Relaxed structures: Fm-3m Be2C(111) on F-43m GaAs(111)A

7 cells of Be2C(111) on 4 of GaAs(111)A, with [12-3] along [10-1]; the film is strained by −1.3% and −1.3% in the plane and +0.4% along its normal. The learned potential PET-MAD placed the film on the substrate, for up to three pairs of terminations. DFT then relaxed up to 6 Å on each side of the interface, with the rest of the substrate held and the rest of the film rigid, and the same atoms of each slab alone.

The interface (28 As, 112 Be, 56 C and 28 Ga atoms), relaxed in r2SCAN+rVV10:
224
Lattice="7.9899 0 0 3.9949 6.9194 0 0 0 56" pbc="T T F"
Ga 7.99 0.002 7.028
As 4 2.304 7.895
As 7.991 2.205 8.319
As 5.91 5.815 8.31
As 10.081 5.816 8.316
Ga 3.998 0.146 8.977
Ga 2.131 3.383 8.971
Ga 5.864 3.388 8.976
Ga 0.01 0 9.538
As 5.997 3.462 11.504
As 9.984 3.462 11.5
As 7.992 6.913 11.504
As 0.001 0.001 11.839
Ga 1.998 1.153 12.393
Ga 5.992 1.153 12.393
Ga 3.995 4.613 12.393
Ga 7.99 4.613 12.393
As 1.998 1.153 14.839
As 5.992 1.153 14.839
As 3.995 4.613 14.839
As 7.99 4.613 14.839
Ga 3.995 2.307 15.655
Ga 7.99 2.307 15.655
Ga 5.992 5.766 15.655
Ga 9.987 5.766 15.655
As 3.995 2.307 18.101
As 7.99 2.307 18.101
As 5.992 5.766 18.101
As 9.987 5.766 18.101
Ga 0 0 18.917
Ga 3.995 0 18.917
Ga 1.998 3.46 18.917
Ga 5.992 3.46 18.917
As 0 0 21.363
As 3.995 0 21.363
As 1.998 3.46 21.363
As 5.992 3.46 21.363
Ga 1.998 1.153 22.178
Ga 5.992 1.153 22.178
Ga 3.995 4.613 22.178
Ga 7.99 4.613 22.178
As 6.012 1.146 24.617
As 2.04 1.152 24.613
As 4.035 4.592 24.612
As 8.025 4.603 24.646
Ga 8.023 2.274 25.431
Ga 6.016 5.77 25.432
Ga 10.048 5.759 25.433
Ga 4.028 2.298 25.487
As 8.126 2.038 27.879
As 5.804 5.822 27.888
As 10.306 5.968 27.869
As 4.052 2.284 28
Ga 6.308 3.485 28.328
Ga 7.999 6.647 28.343
Ga 9.898 3.666 28.39
Be 7.577 1.539 30.298
Be 11.015 5.615 30.313
Be 5.763 6.551 30.303
Be 4.741 0.694 30.523
Be 2.467 2.504 30.504
Be 5.177 3.576 30.529
Be 8.111 4.566 30.473
C 9.827 4.192 30.849
C 6.939 3.278 30.879
C 7.588 6.236 30.865
C 6.421 0.303 31.005
C 1.282 1.25 30.999
C 4.67 5.226 31.007
C 4.127 2.259 31.105
Be 8.675 2.867 31.533
Be 6.37 4.939 31.543
Be 9.311 5.895 31.534
Be 2.975 0.907 31.61
Be 5.873 1.941 31.612
Be 3.526 3.927 31.608
Be 4.125 6.875 31.601
Be 6.421 0.288 32.872
Be 1.271 1.257 32.87
Be 4.126 2.258 32.9
Be 6.97 3.269 32.897
Be 9.819 4.219 32.904
Be 4.683 5.233 32.873
Be 7.57 6.212 32.901
C 2.988 0.922 33.51
C 5.851 1.942 33.511
C 8.682 2.921 33.471
C 3.535 3.912 33.508
C 6.415 4.903 33.475
C 9.264 5.872 33.471
C 4.125 6.872 33.515
Be 4.704 0.615 34.118
Be 7.551 1.597 34.123
Be 2.413 2.579 34.118
Be 5.261 3.581 34.117
Be 8.119 4.565 34.12
Be 10.976 5.557 34.124
Be 5.834 6.543 34.125
Be 2.984 0.941 35.379
Be 5.837 1.929 35.379
Be 8.691 2.918 35.379
Be 3.555 3.906 35.379
Be 6.408 4.895 35.379
Be 9.262 5.883 35.379
Be 4.125 6.872 35.379
C 4.696 0.611 36.002
C 7.549 1.6 36.002
C 2.413 2.588 36.002
C 5.267 3.577 36.002
C 8.12 4.565 36.002
C 10.974 5.554 36.002
C 5.837 6.542 36.002
Be 6.408 0.282 36.625
Be 1.271 1.27 36.625
Be 4.125 2.259 36.625
Be 6.978 3.247 36.625
Be 9.832 4.236 36.625
Be 4.695 5.224 36.625
Be 7.549 6.213 36.625
Be 4.696 0.611 37.886
Be 7.55 1.6 37.886
Be 2.413 2.588 37.886
Be 5.267 3.577 37.886
Be 8.12 4.565 37.886
Be 10.974 5.554 37.886
Be 5.837 6.542 37.886
C 6.408 0.282 38.509
C 1.272 1.27 38.509
C 4.125 2.259 38.509
C 6.979 3.247 38.509
C 9.832 4.236 38.509
C 4.696 5.224 38.509
C 7.549 6.213 38.509
Be 2.983 0.941 39.133
Be 5.837 1.929 39.133
Be 8.69 2.918 39.133
Be 3.554 3.906 39.133
Be 6.408 4.895 39.133
Be 9.261 5.883 39.133
Be 4.125 6.872 39.133
Be 6.408 0.282 40.393
Be 1.272 1.27 40.393
Be 4.125 2.259 40.393
Be 6.979 3.247 40.393
Be 9.832 4.236 40.393
Be 4.696 5.224 40.393
Be 7.55 6.213 40.393
C 2.984 0.941 41.017
C 5.837 1.929 41.017
C 8.691 2.918 41.017
C 3.554 3.906 41.017
C 6.408 4.895 41.017
C 9.262 5.883 41.017
C 4.125 6.872 41.017
Be 4.695 0.611 41.64
Be 7.549 1.6 41.64
Be 2.413 2.588 41.64
Be 5.266 3.577 41.64
Be 8.12 4.565 41.64
Be 10.973 5.554 41.64
Be 5.837 6.542 41.64
Be 2.984 0.941 42.901
Be 5.837 1.929 42.901
Be 8.691 2.918 42.901
Be 3.555 3.906 42.901
Be 6.408 4.895 42.901
Be 9.262 5.883 42.901
Be 4.125 6.872 42.901
C 4.696 0.611 43.524
C 7.549 1.6 43.524
C 2.413 2.588 43.524
C 5.267 3.577 43.524
C 8.12 4.565 43.524
C 10.974 5.554 43.524
C 5.837 6.542 43.524
Be 6.408 0.282 44.148
Be 1.271 1.27 44.148
Be 4.125 2.259 44.148
Be 6.978 3.247 44.148
Be 9.832 4.236 44.148
Be 4.695 5.224 44.148
Be 7.549 6.213 44.148
Be 4.696 0.612 45.398
Be 7.549 1.6 45.398
Be 2.413 2.589 45.398
Be 5.266 3.577 45.398
Be 8.12 4.566 45.398
Be 10.973 5.554 45.398
Be 5.837 6.543 45.398
C 6.407 0.282 46.004
C 1.271 1.271 46.004
C 4.125 2.26 46.004
C 6.978 3.248 46.004
C 9.832 4.237 46.004
C 4.695 5.225 46.004
C 7.549 6.213 46.004
Be 2.983 0.942 46.641
Be 5.837 1.931 46.641
Be 8.691 2.919 46.641
Be 3.554 3.908 46.641
Be 6.408 4.896 46.641
Be 9.261 5.885 46.641
Be 4.125 6.873 46.641
Be 6.407 0.283 47.902
Be 1.271 1.272 47.902
Be 4.124 2.26 47.902
Be 6.978 3.249 47.902
Be 9.831 4.237 47.902
Be 4.695 5.226 47.902
Be 7.548 6.214 47.902
C 2.983 0.942 48.522
C 5.837 1.931 48.522
C 8.69 2.919 48.522
C 3.554 3.908 48.522
C 6.407 4.896 48.522
C 9.261 5.885 48.522
C 4.124 6.873 48.522
Be 4.693 0.614 49.006
Be 7.546 1.603 49.006
Be 2.41 2.591 49.006
Be 5.263 3.58 49.006
Be 8.117 4.568 49.006
Be 10.97 5.556 49.006
Be 5.834 6.545 49.006

The strained slab of Fm-3m Be2C(111) alone (112 Be and 56 C atoms), relaxed in r2SCAN+rVV10:
168
Lattice="7.9899 0 0 3.9949 6.9194 0 0 0 32" pbc="T T F"
Be 4.739 0.59 6.72
Be 7.593 1.579 6.72
Be 2.457 2.567 6.72
Be 5.31 3.556 6.72
Be 8.164 4.544 6.72
Be 11.017 5.533 6.72
Be 5.881 6.521 6.72
C 6.451 0.261 7.203
C 1.315 1.249 7.203
C 4.169 2.238 7.203
C 7.022 3.226 7.203
C 9.876 4.215 7.203
C 4.739 5.203 7.203
C 7.593 6.192 7.203
Be 3.027 0.92 7.83
Be 5.881 1.908 7.83
Be 8.734 2.897 7.83
Be 3.598 3.885 7.83
Be 6.452 4.874 7.83
Be 9.305 5.862 7.83
Be 4.169 6.851 7.83
Be 6.452 0.261 9.122
Be 1.315 1.249 9.122
Be 4.169 2.238 9.122
Be 7.022 3.226 9.122
Be 9.876 4.215 9.122
Be 4.739 5.203 9.122
Be 7.593 6.192 9.122
C 3.027 0.92 9.735
C 5.881 1.908 9.735
C 8.734 2.897 9.735
C 3.598 3.885 9.735
C 6.452 4.874 9.735
C 9.305 5.862 9.735
C 4.169 6.851 9.735
Be 4.739 0.59 10.359
Be 7.593 1.579 10.359
Be 2.457 2.567 10.359
Be 5.31 3.555 10.359
Be 8.164 4.544 10.359
Be 11.017 5.532 10.359
Be 5.881 6.521 10.359
Be 3.027 0.92 11.615
Be 5.881 1.908 11.615
Be 8.735 2.897 11.615
Be 3.598 3.885 11.615
Be 6.452 4.874 11.615
Be 9.305 5.862 11.615
Be 4.169 6.851 11.615
C 4.74 0.59 12.238
C 7.593 1.579 12.238
C 2.457 2.567 12.238
C 5.31 3.556 12.238
C 8.164 4.544 12.238
C 11.017 5.533 12.238
C 5.881 6.521 12.238
Be 6.451 0.261 12.862
Be 1.315 1.249 12.862
Be 4.168 2.238 12.862
Be 7.022 3.226 12.862
Be 9.875 4.215 12.862
Be 4.739 5.203 12.862
Be 7.593 6.192 12.862
Be 4.739 0.59 14.123
Be 7.593 1.579 14.123
Be 2.457 2.567 14.123
Be 5.31 3.556 14.123
Be 8.164 4.544 14.123
Be 11.017 5.533 14.123
Be 5.881 6.521 14.123
C 6.452 0.261 14.746
C 1.315 1.249 14.746
C 4.169 2.238 14.746
C 7.022 3.226 14.746
C 9.876 4.215 14.746
C 4.739 5.203 14.746
C 7.593 6.192 14.746
Be 3.027 0.92 15.369
Be 5.88 1.908 15.369
Be 8.734 2.897 15.369
Be 3.598 3.885 15.369
Be 6.451 4.874 15.369
Be 9.305 5.862 15.369
Be 4.168 6.851 15.369
Be 6.452 0.261 16.63
Be 1.315 1.249 16.63
Be 4.169 2.237 16.63
Be 7.022 3.226 16.63
Be 9.876 4.215 16.63
Be 4.739 5.203 16.63
Be 7.593 6.192 16.63
C 3.027 0.92 17.253
C 5.881 1.908 17.253
C 8.734 2.897 17.253
C 3.598 3.885 17.253
C 6.452 4.874 17.253
C 9.305 5.862 17.253
C 4.169 6.851 17.253
Be 4.739 0.59 17.877
Be 7.593 1.579 17.877
Be 2.456 2.567 17.877
Be 5.31 3.556 17.877
Be 8.163 4.544 17.877
Be 11.017 5.533 17.877
Be 5.88 6.521 17.877
Be 3.027 0.92 19.138
Be 5.881 1.908 19.138
Be 8.735 2.897 19.138
Be 3.598 3.885 19.138
Be 6.452 4.874 19.138
Be 9.305 5.862 19.138
Be 4.169 6.851 19.138
C 4.74 0.59 19.761
C 7.593 1.579 19.761
C 2.457 2.567 19.761
C 5.31 3.556 19.761
C 8.164 4.544 19.761
C 11.017 5.533 19.761
C 5.881 6.521 19.761
Be 6.451 0.261 20.384
Be 1.315 1.249 20.384
Be 4.168 2.238 20.384
Be 7.022 3.226 20.384
Be 9.875 4.215 20.384
Be 4.739 5.203 20.384
Be 7.593 6.192 20.384
Be 4.739 0.591 21.634
Be 7.593 1.579 21.634
Be 2.456 2.568 21.634
Be 5.31 3.556 21.634
Be 8.164 4.545 21.634
Be 11.017 5.533 21.634
Be 5.881 6.522 21.634
C 6.451 0.261 22.241
C 1.315 1.25 22.241
C 4.168 2.238 22.241
C 7.022 3.227 22.241
C 9.875 4.215 22.241
C 4.739 5.204 22.241
C 7.592 6.192 22.241
Be 3.027 0.921 22.878
Be 5.881 1.91 22.878
Be 8.734 2.898 22.878
Be 3.598 3.886 22.878
Be 6.451 4.875 22.878
Be 9.305 5.863 22.878
Be 4.169 6.852 22.878
Be 6.451 0.262 24.139
Be 1.314 1.251 24.139
Be 4.168 2.239 24.139
Be 7.021 3.228 24.139
Be 9.875 4.216 24.139
Be 4.739 5.205 24.139
Be 7.592 6.193 24.139
C 3.027 0.921 24.759
C 5.88 1.91 24.759
C 8.734 2.898 24.759
C 3.597 3.887 24.759
C 6.451 4.875 24.759
C 9.304 5.864 24.759
C 4.168 6.852 24.759
Be 4.736 0.593 25.243
Be 7.59 1.581 25.243
Be 2.453 2.57 25.243
Be 5.307 3.558 25.243
Be 8.16 4.547 25.243
Be 11.014 5.535 25.243
Be 5.878 6.524 25.243

The interface (28 As, 112 Be, 56 C and 28 Ga atoms), relaxed in r2SCAN+rVV10:
224
Lattice="7.9899 0 0 3.9949 6.9194 0 0 0 56" pbc="T T F"
As 4.051 2.331 6.731
As 7.944 2.33 6.733
As 5.997 5.704 6.728
Ga 0.418 0.232 7.829
Ga 3.59 0.231 7.826
Ga 2.004 2.982 7.826
Ga 5.997 3.459 7.808
As 9.989 3.481 10.236
As 8.008 6.909 10.239
As 11.969 6.908 10.239
As 5.994 3.458 10.261
Ga 1.998 1.155 11.063
Ga 5.993 1.17 11.06
Ga 4.011 4.605 11.06
Ga 7.975 4.605 11.06
As 1.998 1.153 13.517
As 5.992 1.153 13.517
As 3.995 4.613 13.517
As 7.99 4.613 13.517
Ga 3.995 2.307 14.333
Ga 7.99 2.307 14.333
Ga 5.992 5.766 14.333
Ga 9.987 5.766 14.333
As 3.995 2.307 16.779
As 7.99 2.307 16.779
As 5.992 5.766 16.779
As 9.987 5.766 16.779
Ga 0 0 17.595
Ga 3.995 0 17.595
Ga 1.998 3.46 17.595
Ga 5.992 3.46 17.595
As 0 0 20.041
As 3.995 0 20.041
As 1.998 3.46 20.041
As 5.992 3.46 20.041
Ga 1.998 1.153 20.856
Ga 5.992 1.153 20.856
Ga 3.995 4.613 20.856
Ga 7.99 4.613 20.856
As 1.998 1.153 23.303
As 5.992 1.153 23.303
As 3.995 4.613 23.303
As 7.99 4.613 23.303
Ga 5.996 5.768 23.978
Ga 3.997 2.307 24.138
Ga 9.979 5.77 24.147
Ga 7.989 2.31 24.202
As 5.872 5.818 26.379
As 3.867 2.388 26.64
As 9.937 5.633 26.628
As 8.137 2.393 26.73
Ga 3.96 0.005 26.884
Ga 6.007 3.466 26.939
Ga 7.802 0.061 27.389
Ga 2.08 3.527 28.153
As 5.161 6.123 29.208
Be 2.482 3.553 30.59
Be 2.005 0.674 30.682
Be 5.38 4.45 30.685
Be 4.786 1.589 30.791
Be 7.655 2.582 30.788
Be 8.221 5.548 30.793
Be 11.019 6.539 30.753
C 3.663 0.276 31.307
C 6.505 1.265 31.277
C 1.361 2.246 31.304
C 4.22 3.221 31.279
C 7.087 4.22 31.291
C 9.921 5.225 31.283
C 4.768 6.203 31.274
Be 8.227 0.945 31.889
Be 3.069 1.95 31.895
Be 5.94 2.903 31.905
Be 8.82 3.892 31.88
Be 3.622 4.837 31.862
Be 6.506 5.874 31.897
Be 9.352 6.869 31.907
Be 3.652 0.285 33.181
Be 6.507 1.258 33.19
Be 1.371 2.253 33.177
Be 4.225 3.233 33.176
Be 7.089 4.221 33.176
Be 9.929 5.217 33.176
Be 4.787 6.198 33.217
C 8.219 0.923 33.801
C 3.082 1.925 33.815
C 5.939 2.906 33.808
C 8.791 3.899 33.812
C 3.656 4.887 33.796
C 6.498 5.876 33.797
C 9.36 6.865 33.812
Be 1.944 0.61 34.422
Be 4.792 1.593 34.427
Be 7.651 2.582 34.422
Be 2.51 3.568 34.422
Be 5.368 4.549 34.42
Be 8.22 5.545 34.42
Be 11.065 6.532 34.425
Be 8.219 0.931 35.683
Be 3.083 1.92 35.683
Be 5.936 2.908 35.683
Be 8.79 3.897 35.683
Be 3.653 4.885 35.683
Be 6.507 5.874 35.683
Be 9.36 6.862 35.683
C 1.941 0.602 36.306
C 4.795 1.591 36.306
C 7.648 2.579 36.306
C 2.512 3.567 36.306
C 5.365 4.556 36.306
C 8.219 5.545 36.306
C 11.072 6.533 36.306
Be 3.653 0.273 36.93
Be 6.506 1.261 36.93
Be 1.37 2.25 36.93
Be 4.223 3.238 36.93
Be 7.077 4.226 36.93
Be 9.931 5.215 36.93
Be 4.794 6.204 36.93
Be 1.941 0.602 38.191
Be 4.795 1.59 38.191
Be 7.648 2.579 38.191
Be 2.512 3.567 38.191
Be 5.365 4.556 38.191
Be 8.219 5.544 38.191
Be 11.072 6.533 38.191
C 3.653 0.273 38.814
C 6.507 1.261 38.814
C 1.37 2.25 38.814
C 4.224 3.238 38.814
C 7.077 4.226 38.814
C 9.931 5.215 38.814
C 4.795 6.204 38.814
Be 8.218 0.931 39.437
Be 3.082 1.92 39.437
Be 5.936 2.909 39.437
Be 8.789 3.897 39.437
Be 3.653 4.886 39.437
Be 6.506 5.874 39.437
Be 9.36 6.863 39.437
Be 3.653 0.272 40.698
Be 6.507 1.261 40.698
Be 1.37 2.249 40.698
Be 4.224 3.238 40.698
Be 7.077 4.226 40.698
Be 9.931 5.215 40.698
Be 4.795 6.203 40.698
C 8.219 0.931 41.321
C 3.083 1.92 41.321
C 5.936 2.909 41.321
C 8.79 3.897 41.321
C 3.653 4.886 41.321
C 6.507 5.874 41.321
C 9.36 6.862 41.321
Be 1.941 0.602 41.945
Be 4.794 1.591 41.945
Be 7.648 2.579 41.945
Be 2.511 3.567 41.945
Be 5.365 4.556 41.945
Be 8.218 5.545 41.945
Be 11.072 6.533 41.945
Be 8.219 0.931 43.206
Be 3.083 1.92 43.206
Be 5.936 2.908 43.206
Be 8.79 3.897 43.206
Be 3.653 4.885 43.206
Be 6.507 5.874 43.206
Be 9.36 6.862 43.206
C 1.941 0.602 43.829
C 4.795 1.591 43.829
C 7.648 2.579 43.829
C 2.512 3.567 43.829
C 5.365 4.556 43.829
C 8.219 5.545 43.829
C 11.072 6.533 43.829
Be 3.653 0.273 44.452
Be 6.506 1.261 44.452
Be 1.37 2.25 44.452
Be 4.223 3.238 44.452
Be 7.077 4.226 44.452
Be 9.931 5.215 44.452
Be 4.794 6.204 44.452
Be 1.941 0.603 45.702
Be 4.794 1.591 45.702
Be 7.648 2.58 45.702
Be 2.512 3.568 45.702
Be 5.365 4.557 45.702
Be 8.219 5.545 45.702
Be 11.072 6.534 45.702
C 3.653 0.273 46.309
C 6.506 1.262 46.309
C 1.37 2.25 46.309
C 4.223 3.239 46.309
C 7.077 4.227 46.309
C 9.93 5.216 46.309
C 4.794 6.204 46.309
Be 8.219 0.933 46.946
Be 3.082 1.921 46.946
Be 5.936 2.91 46.946
Be 8.789 3.898 46.946
Be 3.653 4.887 46.946
Be 6.506 5.875 46.946
Be 9.36 6.864 46.946
Be 3.652 0.274 48.207
Be 6.506 1.262 48.207
Be 1.369 2.251 48.207
Be 4.223 3.24 48.207
Be 7.077 4.228 48.207
Be 9.93 5.217 48.207
Be 4.794 6.205 48.207
C 8.218 0.933 48.827
C 3.082 1.922 48.827
C 5.935 2.91 48.827
C 8.789 3.899 48.827
C 3.653 4.887 48.827
C 6.506 5.876 48.827
C 9.36 6.864 48.827
Be 1.938 0.605 49.311
Be 4.791 1.593 49.311
Be 7.645 2.582 49.311
Be 2.509 3.57 49.311
Be 5.362 4.559 49.311
Be 8.216 5.547 49.311
Be 11.069 6.536 49.311
